Relaxed structures: Pnma IrSi(011) on P63mc CdSe(10-10)

3 cells of IrSi(011) on 4 of CdSe(10-10), with [01-1] along [0001]; the film is strained by +4.4% and +0.1% in the plane and −2.3% along its normal. The learned potential PET-MAD placed the film on the substrate, for up to three pairs of terminations. DFT then relaxed up to 6 Å on each side of the interface, with the rest of the substrate held and the rest of the film rigid, and the same atoms of each slab alone.

The interface (48 Cd, 48 Ir, 48 Se and 48 Si atoms), relaxed in r2SCAN+rVV10:
192
Lattice="0 7.0487 0 -17.3138 0 0 0 0 44.8" pbc="T T F"
Se -15.15 4.154 6.555
Se -10.822 4.154 6.555
Se -6.494 4.154 6.555
Se -2.165 4.154 6.555
Cd -15.146 6.536 7.392
Cd -10.818 6.536 7.392
Cd -6.49 6.536 7.392
Cd -2.161 6.536 7.392
Cd -12.985 3.524 7.903
Cd -8.657 3.524 7.903
Cd -4.328 3.524 7.903
Cd 0 3.524 7.903
Se -12.984 0.805 8.023
Se -8.656 0.805 8.023
Se -4.327 0.805 8.023
Se 0.001 0.805 8.023
Se -12.986 4.354 10.457
Se -8.658 4.354 10.457
Se -4.329 4.354 10.457
Se -0.001 4.354 10.457
Cd -12.985 7.003 10.543
Cd -8.656 7.003 10.543
Cd -4.328 7.003 10.543
Cd 0.001 7.003 10.543
Se -15.15 0.87 11.735
Se -10.821 0.87 11.735
Se -6.493 0.87 11.735
Se -2.164 0.87 11.735
Cd -15.15 3.523 11.735
Cd -10.821 3.523 11.735
Cd -6.493 3.523 11.735
Cd -2.164 3.523 11.735
Se -15.15 4.394 14.234
Se -10.821 4.394 14.234
Se -6.493 4.394 14.234
Se -2.164 4.394 14.234
Cd -15.15 7.047 14.234
Cd -10.821 7.047 14.234
Cd -6.493 7.047 14.234
Cd -2.164 7.047 14.234
Se -12.985 0.87 15.483
Se -8.657 0.87 15.483
Se -4.329 0.87 15.483
Se 0 0.87 15.483
Cd -12.985 3.523 15.483
Cd -8.657 3.523 15.483
Cd -4.329 3.523 15.483
Cd 0 3.523 15.483
Se -12.985 4.394 17.983
Se -8.657 4.394 17.983
Se -4.329 4.394 17.983
Se 0 4.394 17.983
Cd -12.985 7.047 17.983
Cd -8.657 7.047 17.983
Cd -4.329 7.047 17.983
Cd 0 7.047 17.983
Se -15.15 0.87 19.232
Se -10.821 0.87 19.232
Se -6.493 0.87 19.232
Se -2.164 0.87 19.232
Cd -15.15 3.523 19.232
Cd -10.821 3.523 19.232
Cd -6.493 3.523 19.232
Cd -2.164 3.523 19.232
Se -15.15 4.394 21.731
Se -10.821 4.394 21.731
Se -6.493 4.394 21.731
Se -2.164 4.394 21.731
Cd -15.15 7.047 21.731
Cd -10.821 7.047 21.731
Cd -6.493 7.047 21.731
Cd -2.164 7.047 21.731
Se -17.295 0.968 22.804
Cd -8.644 3.453 22.814
Cd -4.325 3.328 22.91
Se -13 0.803 22.974
Se -8.682 0.858 22.97
Cd -12.972 3.462 22.963
Cd -0.016 3.607 23.031
Se -4.315 0.753 23.084
Cd -17.049 6.762 25.032
Se -8.877 4.591 25.206
Cd -13.171 6.651 25.324
Se -4.43 4.682 25.357
Cd -8.601 0.133 25.529
Se -12.94 4.088 25.519
Se -0.032 4.339 25.887
Se -6.314 1.172 26.208
Se -1.65 1.265 26.191
Cd -6.751 3.844 26.443
Se -11.059 0.78 26.498
Se -15.217 0.553 26.636
Cd -10.55 3.374 26.754
Cd -15.017 3.185 26.952
Cd -3.514 2.943 27.09
Cd -3.182 6.325 27.065
Si -0.757 1.357 28.416
Si -0.016 4.844 28.354
Si -6.454 1.333 28.511
Si -12.272 1.32 28.582
Si -11.55 4.935 28.739
Si -5.708 4.954 28.746
Ir -16.207 6.894 28.994
Ir -13.348 3.367 29.28
Ir -7.529 3.439 29.252
Ir -1.786 3.434 29.3
Ir -10.419 6.965 29.303
Ir -4.617 6.976 29.378
Ir -16.301 2.872 29.505
Ir -10.518 2.924 29.529
Ir -1.701 6.374 29.534
Ir -4.7 2.885 29.587
Ir -13.236 6.378 29.625
Ir -7.452 6.399 29.623
Si -8.624 1.417 29.99
Si -15.143 4.927 29.977
Si -14.484 1.348 30.064
Si -2.804 1.394 30.064
Si -9.313 4.938 30.07
Si -3.514 4.914 30.137
Si -17.174 6.331 31.132
Si -12.244 2.748 31.275
Si -6.477 2.752 31.254
Si -0.663 2.765 31.252
Si -11.47 6.297 31.291
Si -5.731 6.264 31.329
Ir -16.169 1.327 32.042
Ir -10.389 1.312 32.03
Ir -4.618 1.257 32.006
Ir -13.308 4.776 32.035
Ir -7.54 4.789 32.046
Ir -1.741 4.809 32.024
Ir -16.179 4.317 32.143
Ir -13.286 0.737 32.206
Ir -7.512 0.756 32.187
Ir -1.722 0.753 32.183
Ir -10.41 4.297 32.192
Ir -4.646 4.263 32.23
Si -14.374 2.796 32.919
Si -8.605 2.79 32.926
Si -2.804 2.784 32.918
Si -15.121 6.317 32.906
Si -9.343 6.317 32.925
Si -3.536 6.309 32.931
Si -17.252 0.534 34.003
Si -11.481 0.534 34.003
Si -5.71 0.534 34.003
Si -12.213 4.059 34.003
Si -6.441 4.059 34.003
Si -0.67 4.059 34.003
Ir -16.176 2.554 34.733
Ir -10.405 2.554 34.733
Ir -4.634 2.554 34.733
Ir -13.291 6.081 34.73
Ir -7.519 6.081 34.73
Ir -1.748 6.081 34.73
Ir -13.274 2.041 34.921
Ir -7.502 2.041 34.921
Ir -1.731 2.041 34.921
Ir -16.197 5.563 34.922
Ir -10.425 5.563 34.922
Ir -4.654 5.563 34.922
Si -15.102 0.561 35.667
Si -9.33 0.561 35.667
Si -3.559 0.561 35.667
Si -14.364 4.087 35.666
Si -8.592 4.087 35.666
Si -2.821 4.087 35.666
Si -17.286 1.892 36.885
Si -11.514 1.892 36.885
Si -5.743 1.892 36.885
Si -12.178 5.415 36.888
Si -6.407 5.415 36.888
Si -0.636 5.415 36.888
Ir -13.38 0.412 37.388
Ir -7.608 0.412 37.388
Ir -1.837 0.412 37.388
Ir -16.083 3.937 37.393
Ir -10.312 3.937 37.393
Ir -4.54 3.937 37.393
Ir -13.302 3.371 37.624
Ir -7.531 3.371 37.624
Ir -1.76 3.371 37.624
Ir -16.165 6.892 37.625
Ir -10.393 6.892 37.625
Ir -4.622 6.892 37.625
Si -15.142 1.898 38.265
Si -9.37 1.898 38.265
Si -3.599 1.898 38.265
Si -14.321 5.428 38.269
Si -8.55 5.428 38.269
Si -2.778 5.428 38.269

The strained slab of Pnma IrSi(011) alone (48 Ir and 48 Si atoms), relaxed in r2SCAN+rVV10:
96
Lattice="0 7.0487 0 -17.3138 0 0 0 0 23.04" pbc="T T F"
Si -12.297 1.37 6.72
Si -6.526 1.37 6.72
Si -0.754 1.37 6.72
Si -17.307 4.895 6.72
Si -11.536 4.895 6.72
Si -5.764 4.895 6.72
Ir -13.366 3.407 7.304
Ir -7.594 3.407 7.304
Ir -1.823 3.407 7.304
Ir -16.238 6.931 7.304
Ir -10.467 6.931 7.304
Ir -4.695 6.931 7.304
Ir -16.336 2.865 7.602
Ir -10.565 2.865 7.602
Ir -4.793 2.865 7.602
Ir -13.268 6.39 7.601
Ir -7.496 6.39 7.601
Ir -1.725 6.39 7.601
Si -14.478 1.385 8.068
Si -8.706 1.385 8.068
Si -2.935 1.385 8.068
Si -15.126 4.91 8.068
Si -9.355 4.91 8.068
Si -3.584 4.91 8.068
Si -12.305 2.782 9.3
Si -6.533 2.782 9.3
Si -0.762 2.782 9.3
Si -17.299 6.306 9.3
Si -11.528 6.306 9.3
Si -5.757 6.306 9.3
Ir -16.234 1.302 10.078
Ir -10.462 1.302 10.078
Ir -4.691 1.302 10.079
Ir -13.37 4.826 10.078
Ir -7.599 4.826 10.078
Ir -1.827 4.826 10.078
Ir -13.353 0.774 10.222
Ir -7.582 0.774 10.222
Ir -1.81 0.774 10.222
Ir -16.251 4.298 10.223
Ir -10.479 4.298 10.223
Ir -4.708 4.298 10.223
Si -14.431 2.803 10.957
Si -8.66 2.803 10.957
Si -2.889 2.803 10.957
Si -15.173 6.328 10.958
Si -9.401 6.328 10.958
Si -3.63 6.328 10.958
Si -11.55 0.539 12.042
Si -5.779 0.539 12.042
Si -0.008 0.539 12.042
Si -12.282 4.063 12.042
Si -6.511 4.063 12.042
Si -0.739 4.063 12.042
Ir -16.245 2.559 12.771
Ir -10.474 2.559 12.771
Ir -4.703 2.559 12.771
Ir -13.36 6.085 12.768
Ir -7.588 6.085 12.768
Ir -1.817 6.085 12.768
Ir -13.343 2.046 12.96
Ir -7.571 2.046 12.96
Ir -1.8 2.046 12.96
Ir -16.266 5.568 12.96
Ir -10.494 5.568 12.96
Ir -4.723 5.568 12.96
Si -15.171 0.566 13.705
Si -9.399 0.566 13.705
Si -3.628 0.566 13.705
Si -14.433 4.092 13.705
Si -8.662 4.092 13.705
Si -2.89 4.092 13.705
Si -11.583 1.897 14.923
Si -5.812 1.897 14.923
Si -0.041 1.897 14.923
Si -12.248 5.419 14.927
Si -6.476 5.419 14.927
Si -0.705 5.419 14.927
Ir -13.449 0.417 15.426
Ir -7.678 0.417 15.426
Ir -1.906 0.417 15.426
Ir -16.152 3.942 15.432
Ir -10.381 3.942 15.432
Ir -4.609 3.942 15.432
Ir -13.371 3.376 15.663
Ir -7.6 3.376 15.663
Ir -1.829 3.376 15.663
Ir -16.234 6.897 15.663
Ir -10.462 6.897 15.663
Ir -4.691 6.897 15.663
Si -15.211 1.903 16.303
Si -9.439 1.903 16.303
Si -3.668 1.903 16.303
Si -14.39 5.433 16.308
Si -8.619 5.433 16.308
Si -2.847 5.433 16.308
